Relaxed structures from a DFT study of gaseous GeMe4; name: tetramethylgermane

They can include metastable forms and fragments. An ion may have rearranged or come apart. Learned potentials proposed many of the starting structures.

The neutral form of GeMe4 (4 C, 1 Ge and 12 H atoms, singlet), relaxed in ωB97X-D3(BJ):
17
pbc="F F F"
Ge 0 0 0
C -0.847 -1.379 1.096
H -1.87 -1.583 0.743
H -0.904 -1.06 2.148
H -0.274 -2.318 1.051
C -1.044 1.648 0.106
H -1.103 2.007 1.145
H -0.584 2.44 -0.506
H -2.069 1.483 -0.26
C 1.81 0.333 0.657
H 1.788 0.674 1.704
H 2.307 1.109 0.053
H 2.417 -0.584 0.606
C 0.081 -0.602 -1.858
H -0.93 -0.797 -2.249
H 0.667 -1.531 -1.941
H 0.555 0.161 -2.494

The cation of GeMe4 (4 C, 1 Ge and 12 H atoms, charge +1, doublet), relaxed in ωB97X-D3(BJ):
17
pbc="F F F"
Ge 0.186 -0.303 -0.019
C -0.921 -1.361 1.138
H -1.94 -1.463 0.738
H -0.953 -0.947 2.155
H -0.471 -2.368 1.191
C -1.045 1.7 0.108
H -0.965 1.861 1.189
H -0.416 2.308 -0.552
H -1.994 1.321 -0.288
C 1.844 0.369 0.677
H 1.73 0.733 1.707
H 2.257 1.162 0.038
H 2.56 -0.471 0.686
C 0.041 -0.576 -1.914
H -1.005 -0.702 -2.224
H 0.584 -1.508 -2.152
H 0.508 0.244 -2.476
